Relaxed surfaces of AlAsO3 (R-3)

Miller indices refer to the conventional cell with roughly a = 4.8 Å, c = 20.6 Å. A slab's termination, or an adsorbate's site, needn't be the most stable one. Unless it was free, the lattice is the bulk crystal's, which may come from another functional.

A (0001) slab (6 Al, 6 As and 18 O atoms), relaxed in r2SCAN+rVV10:
30
Lattice="4.7212 0 0 -2.3606 4.0887 0 0 0 30.0769" pbc="T T F"
As 0 0 6.796
O 1.593 0 7.636
O -0.796 1.38 7.636
O 1.564 2.709 7.636
Al 2.361 1.363 8.678
Al 0 2.726 8.68
O 3.127 0.001 9.721
O 0.798 1.38 9.721
O 3.157 2.708 9.721
As 0 0 10.561
As 0 2.726 13.157
O 1.565 0.018 13.996
O 3.923 1.346 13.996
O 1.594 2.724 13.996
Al 0 0 15.037
Al 2.361 1.363 15.04
O 3.159 0.017 16.081
O 0.796 1.344 16.081
O 3.127 2.727 16.081
As 0 2.726 16.92
As 2.361 1.363 19.516
O -0.767 1.362 20.356
O 1.565 2.744 20.356
O -0.798 4.072 20.356
Al 0 0 21.399
Al 0 2.726 21.397
O 0.767 1.363 22.441
O -1.564 2.743 22.441
O 0.796 4.071 22.441
As 2.361 1.363 23.281

A (0001) slab (8 Al, 8 As and 24 O atoms), relaxed in r2SCAN+rVV10 with the first 12 atoms held:
40
Lattice="4.7212 0 0 -2.3606 4.0887 0 0 0 36.2877" pbc="T T F"
Al 0 0 15.036
Al 2.361 1.363 15.041
O 3.158 0.013 16.076
O 0.793 1.348 16.076
O 3.131 2.728 16.076
As 0 2.726 16.906
As 2.361 1.363 19.382
O -0.771 1.361 20.212
O 1.568 2.741 20.212
O -0.797 4.076 20.212
Al 0 2.726 21.247
Al 0 0 21.251
As 0 0 6.796
O 1.593 0 7.636
O -0.796 1.38 7.636
O 1.564 2.709 7.636
Al 2.361 1.363 8.678
Al 0 2.726 8.68
O 3.127 0.001 9.721
O 0.798 1.38 9.721
O 3.157 2.708 9.721
As 0 0 10.561
As 0 2.726 13.157
O 1.565 0.018 13.996
O 3.923 1.346 13.996
O 1.594 2.724 13.996
O 0.767 1.365 22.291
O -1.562 2.743 22.291
O 0.796 4.07 22.291
As 2.361 1.363 23.131
As 0 0 25.727
O -0.796 1.381 26.566
O 1.563 2.709 26.566
O -0.767 4.087 26.566
Al 2.361 1.363 27.608
Al 0 2.726 27.61
O 3.128 0 28.652
O 0.797 1.38 28.652
O -1.564 2.709 28.652
As 0 0 29.491
